Relaxed structures: amorphous Co41B24Ta20Fe15

A learned potential made each cell by melting and quenching, and DFT then relaxed it at 0 K.

A cell of the glass, with its volume free (B24Co40Fe15Ta20), relaxed in r2SCAN:
99
Lattice="10.2775 0 0 0 10.2775 0 0 0 10.2775" pbc="T T T"
Co 2.1 9.034 0.043
B 5.916 0.233 0.06
Co 9.621 8.754 0.052
Fe 1.41 3.012 0.249
Ta 8.782 2.991 0.237
Ta 8.352 6.145 0.32
Co 5.849 6.843 0.403
Ta 0.951 6.852 0.408
B 4.689 5.16 0.637
B 3.277 2.425 0.957
Co 2.517 5.027 1.281
B 3.433 9.729 1.286
Co 2.015 0.863 1.389
Co 6.76 4.556 1.359
Co 9.581 0.638 1.473
Fe 5.567 9.163 1.537
Co 7.11 1.037 1.637
Ta 3.558 7.459 1.635
Fe 4.641 1.086 1.748
B 0.234 2.278 1.84
Co 4.453 3.728 2.018
Ta 0.117 4.587 2.062
Ta 8.102 8.959 2.079
B 5.358 5.788 2.201
B 6.253 2.714 2.302
Fe 9.575 7.088 2.285
Ta 0.942 9.103 2.434
Co 2.108 2.844 2.659
Co 8.565 2.755 2.79
Co 7.019 6.742 2.944
Fe 1.542 6.558 3.133
B 2.174 4.695 3.288
B 2.008 0.899 3.383
Fe 3.667 9.925 3.423
Co 8.547 5.073 3.48
Co 5.243 8.064 3.569
Co 6.052 0.148 3.786
B 6.927 2 3.798
Co 0.249 1.7 3.933
Co 4.694 2.108 3.899
B 3.456 3.712 3.851
B 2.645 8.06 3.878
Co 8.43 0.506 3.957
Ta 6.271 4.292 4.038
Ta 3.906 5.988 3.967
B 10.077 6.247 4.089
B 7.171 8.836 4.283
Co 0.509 4.194 4.594
Co 1.676 9.76 4.798
Co 2.592 1.994 4.993
Ta 9.441 8.422 5.001
B 5.551 9.079 5.235
Ta 8.598 2.839 5.488
Co 6.709 7.339 5.52
Co 4.171 3.965 5.623
Co 3.616 8.323 5.594
Ta 1.559 6.642 5.724
Fe 6.065 2.129 5.778
Ta 8.619 5.789 5.819
Co 4.411 0.402 5.874
Co 10.063 0.529 6.046
B 0.75 2.498 6.04
B 2.219 3.507 6.312
Ta 7.347 10.21 6.413
Co 6.501 4.338 6.623
Ta 4.727 6.172 6.666
B 8.017 7.928 6.937
Co 1.122 8.775 6.877
Fe 2.008 0.904 7.014
Fe 0.367 4.46 6.982
Co 5.434 8.649 7.247
Ta 4.206 2.512 7.576
Co 2.917 4.855 7.606
B 3.864 10.039 7.706
Co 9.604 2.161 7.809
Co 9.267 9.379 7.83
Co 7.023 6.439 7.93
Co 3.202 7.937 7.936
Fe 7.12 2.6 7.998
Fe 8.497 4.512 8.09
Co 1.422 6.519 8.245
Fe 9.504 6.977 8.167
Co 5.676 0.602 8.345
Co 1.657 2.858 8.268
B 2.288 9.658 8.422
B 5.179 7.184 8.759
B 0.774 8.536 8.814
Co 5.395 4.928 8.892
Ta 7.156 8.551 9.178
Fe 0.057 4.692 9.35
Ta 0.633 0.643 9.52
Co 3.31 1.018 9.544
B 2.025 4.94 9.486
Ta 8.08 0.664 9.552
B 7.14 4.294 9.572
Co 3.54 6.31 9.621
Fe 4.469 9.033 9.653
Fe 3.573 3.745 9.756
Ta 5.709 2.588 10.235

A cell of the glass, with its volume free (B24Co42Fe15Ta20), relaxed in r2SCAN:
101
Lattice="10.3523 0 0 0 10.3523 0 0 0 10.3523" pbc="T T T"
Co 8.388 4.941 0.111
B 3.013 6.727 0.289
B 4.814 6.492 0.452
B 1.282 6.742 0.455
Co 3.524 1.623 0.678
Ta 1.752 9.087 0.72
Co 7.383 2.397 0.901
Co 3.88 4.822 0.92
Co 0.101 5.211 1.065
B 9.063 1.251 1.245
Co 0.713 1.074 1.355
Ta 1.858 3.303 1.435
B 6.13 9.498 1.405
B 5.688 0.948 1.495
B 8.502 6.477 1.461
Co 4.01 9.884 1.536
Fe 6.473 5.951 1.621
Fe 9.614 9.591 1.561
B 7.427 4.151 1.798
Co 7.701 8.306 1.76
Fe 9.522 3.203 2.037
Fe 4.992 7.836 2.011
Fe 2.226 5.909 2.105
Ta 5.256 3.309 2.188
B 2.378 0.427 2.325
Co 7.564 0.412 2.381
Ta 0.076 7.245 2.738
Co 4.038 1.447 3.033
Co 2.771 8.079 3.037
Co 8.664 5.191 3.077
Fe 4.558 5.858 3.196
B 6.12 1.401 3.328
B 6.678 4.82 3.293
Co 0.922 9.709 3.422
Co 1.633 1.909 3.508
Co 7.499 2.881 3.516
Co 5.617 9.754 3.463
Co 3.123 3.888 3.624
Co 0.636 4.403 3.622
Ta 9.594 1.219 3.662
Ta 6.869 7.136 3.847
Fe 8.78 8.999 3.969
B 9.287 3.557 4.345
Ta 3.232 10.129 4.564
Co 5.454 4.191 4.732
Ta 2.443 6.05 4.694
Co 4.553 7.875 4.727
Co 7.412 0.407 4.912
Co 9.38 6.945 4.986
Co 5.344 1.865 5.11
Co 3.016 2.264 5.367
B 1.817 3.906 5.391
Ta 7.63 4.988 5.504
B 5.246 6.061 5.451
Co 0.422 2.46 5.584
Ta 1.386 8.253 5.817
Fe 8.327 2.414 5.881
Fe 5.491 9.883 5.893
Fe 10.166 4.726 6.059
Ta 9.675 10.058 6.334
Co 1.671 0.58 6.351
B 6.192 3.315 6.485
Ta 6.714 7.729 6.632
Ta 3.866 4.182 6.723
Co 3.862 6.736 6.742
Co 1.746 5.454 7.033
B 7.36 10.06 7.028
Co 3.637 9.043 7.113
Co 9.868 6.988 7.207
Co 6.441 1.437 7.273
B 9.772 2.864 7.415
Fe 5.921 5.374 7.53
Ta 3.893 1.29 7.573
Fe 1.565 3.117 7.686
B 0.341 1.295 7.899
Fe 7.846 3.646 7.874
Co 8.653 1.171 8.032
B 5.575 3.066 8.15
B 4.897 7.631 8.148
B 0.096 8.666 8.127
Co 8.359 8.89 8.272
Co 5.7 9.611 8.31
Fe 8.073 6.04 8.362
Fe 1.851 9.852 8.412
Co 10.128 4.855 8.495
Ta 1.903 7.267 8.589
Co 4.111 5.934 9.043
B 7.221 2.271 9.208
Co 3.705 3.373 9.229
Co 1.833 1.545 9.489
Co 10.137 10.265 9.589
Co 5.416 1.525 9.684
Co 1.871 4.882 9.71
B 3.632 10.343 9.696
Ta 9.846 2.631 9.781
Ta 6.584 7.591 9.832
Co 4.03 8.328 9.841
Ta 6.072 4.393 9.938
Ta 7.587 0.083 10.127
Ta 9.646 7.529 10.05
B 5.301 9.91 10.289

A cell of the glass, with its volume free (B24Co40Fe15Ta20), relaxed in r2SCAN:
99
Lattice="10.2759 0 0 0 10.2759 0 0 0 10.2759" pbc="T T T"
Co 5.445 5.152 0.068
Co 2.246 9.444 0.199
Co 0.592 2.575 0.297
B 5.514 1.028 0.366
Ta 0.45 5.125 0.431
B 0.231 9.306 0.506
B 0.986 0.623 0.641
Ta 3.308 6.372 0.785
Co 9.215 0.625 0.902
Ta 3.233 1.647 0.958
B 4.11 3.999 1.133
Ta 4.761 9.155 1.191
B 6.912 4.833 1.345
Fe 5.893 2.95 1.487
Ta 8.587 2.987 1.568
Co 6.556 6.905 1.558
Co 6.943 0.668 1.718
Ta 8.431 8.624 1.651
Fe 1.063 7.728 1.885
Co 2.262 4.133 1.968
Co 9.216 6.246 2.166
Fe 0.921 1.779 2.52
Fe 2.397 9.796 2.476
Co 4.914 0.86 2.741
B 5.162 7.493 2.809
Co 0.125 4.103 2.875
Co 0.067 9.824 2.911
Fe 4.081 3.053 3.03
Co 7.455 4.85 3.134
Ta 4.979 5.252 3.11
Co 3.238 7.525 3.124
Co 6.279 9.063 3.172
B 2.977 1.331 3.33
Fe 8.206 0.375 3.538
B 9.815 7.705 3.688
B 8.735 3.676 4.002
Ta 6.579 2.657 4.1
Ta 1.353 6.102 4.063
Ta 7.446 7.204 4.111
B 6.27 0.367 4.299
Fe 9.692 1.934 4.467
Ta 2.129 3.31 4.556
Co 9.24 5.628 4.581
Co 1.331 8.556 4.632
Ta 3.979 9.695 4.568
Co 1.607 0.733 4.661
B 10.261 3.942 4.916
Fe 5.083 7.374 4.883
Fe 4.113 1.883 5.06
Co 9.323 9.373 5.058
B 4.632 3.893 5.187
B 3.067 7.638 5.197
Co 6.4 5.091 5.418
Fe 3.607 5.687 5.683
Co 6.805 9.239 5.748
B 5.797 0.868 5.873
Fe 8.049 1.217 6.124
B 2.282 1.534 6.344
Ta 8.468 3.92 6.445
Co 0.817 5.095 6.353
Ta 9.086 7.164 6.511
B 0.353 8.874 6.542
Co 0.225 0.562 6.635
Co 5.894 2.819 6.584
Fe 0.469 2.758 6.734
Co 2.307 9.644 6.739
B 5.093 4.667 6.867
Co 6.463 6.858 6.969
Ta 1.794 7.183 7.042
Ta 4.587 8.598 7.114
Fe 4.158 0.981 7.158
Ta 2.984 3.622 7.226
Co 8.654 9.525 7.557
Co 6.469 0.628 7.828
B 6.804 8.811 7.804
B 7.373 2.538 8.05
Co 6.732 4.567 8.128
Co 4.34 5.834 8.314
Co 9.786 5.735 8.371
Co 0.626 9.073 8.607
Ta 2.07 1.216 8.665
B 0.88 3.545 8.7
Ta 9.411 1.289 8.81
Co 1.919 5.576 8.763
Co 7.935 7.594 8.904
B 6.502 6.24 8.984
Co 3.181 7.991 9.026
Ta 5.033 2.793 9.115
Co 8.975 3.658 9.124
Co 4.366 0.022 9.271
Fe 5.512 7.857 9.42
B 9.08 9.251 9.631
Co 7.053 9.753 9.82
Fe 2.729 3.792 9.867
B 1.451 7.388 9.898
Co 7.281 1.865 9.967
B 7.086 3.845 10.092
Co 8.087 5.634 10.224
Co 9.815 7.413 10.205

A cell of the glass, with its volume free (B24Co42Fe15Ta20), relaxed in r2SCAN:
101
Lattice="10.3535 0 0 0 10.3535 0 0 0 10.3535" pbc="T T T"
Fe 6.604 1.462 0.12
B 4.535 1.734 0.257
Fe 9.016 2.132 0.358
Co 4.962 6 0.403
Ta 8.203 9.925 0.422
Co 6.62 7.848 0.536
Ta 3.054 3.639 0.551
Co 5.036 9.921 0.707
Co 0.302 0.405 0.791
Fe 1.414 8.115 0.889
Co 0.725 2.673 1.356
Co 5.81 3.398 1.361
Co 7.235 5.574 1.404
B 8.37 7.488 1.43
B 4.807 8.024 1.415
Co 10.101 6.482 1.72
B 7.343 2.032 1.827
B 1.845 0.974 2.08
B 6.69 0.319 2.173
B 5.348 5.172 2.217
Fe 4.005 1.344 2.291
Ta 3.267 6.331 2.251
Ta 8.778 3.839 2.364
Fe 1.099 4.802 2.437
Ta 3.02 9.242 2.379
Fe 7.754 8.913 2.621
Ta 10.268 9.239 2.642
Fe 5.974 7.057 2.843
B 0.273 1.303 2.913
Co 8.619 1.144 3.07
Co 2.167 2.787 3.145
Co 4.175 3.859 3.117
Co 5.361 9.398 3.1
Co 8.419 6.494 3.355
Fe 6.038 1.946 3.508
Co 6.621 4.451 3.583
Fe 1.263 7.122 3.617
Co 1.827 0.66 4.09
B 7.193 7.877 4.278
Co 4.784 5.673 4.424
B 1.972 9.032 4.394
Ta 0.108 3.148 4.509
Fe 3.79 2.247 4.739
Co 3.4 7.516 4.651
Co 9.089 8.397 4.657
Ta 7.038 10.226 4.753
B 5.494 3.425 4.914
Ta 2.43 4.921 4.94
Co 8.448 4.822 4.964
Ta 4.024 10.091 5.126
Ta 9.945 0.337 5.248
B 0.603 8.4 5.168
Co 5.567 7.809 5.335
Ta 7.785 2.637 5.531
Ta 10.203 6.14 5.65
Co 6.295 4.97 6.094
Co 7.82 7.148 6.152
Co 5.525 1.458 6.284
Co 1.671 9.71 6.269
Ta 1.902 2.036 6.434
Co 1.875 7.219 6.42
B 8.323 9.208 6.384
B 9.865 2.144 6.609
Fe 4.374 3.602 6.64
Co 4.154 6.172 6.875
Co 0.167 4.085 6.972
Co 10.035 8.454 6.974
Co 8.061 0.725 7.134
B 6.148 6.813 7.098
Co 3.777 8.493 7.083
Fe 5.997 9.466 7.096
Co 3.132 0.381 7.749
Ta 8.191 5.143 7.756
Fe 6.541 2.71 8.036
Ta 2.289 4.666 7.978
Ta 0.01 0.425 8.321
Co 9.051 2.845 8.288
Co 0.369 6.457 8.294
B 2.565 7.001 8.305
Fe 5.388 4.821 8.523
Ta 7.918 8.15 8.456
Co 1.747 8.795 8.505
B 7.006 0.174 8.721
Co 3.66 2.612 8.654
Co 5.411 7.459 8.764
Co 5.083 0.759 8.866
B 4.311 9.294 8.9
B 8.097 1.4 9.072
Co 1.21 2.416 9.11
B 3.839 6.167 9.112
B 6.088 9.285 9.456
B 6.769 6.11 9.667
Fe 10.111 8.559 9.724
B 5.355 3.046 9.751
Ta 10.289 4.359 9.939
Co 7.424 4.026 9.972
Co 8.704 6.418 10.022
Ta 2.626 0.397 10.192
B 0.334 6.661 10.236
Co 3.508 8.007 10.214
Co 2.181 5.891 10.265
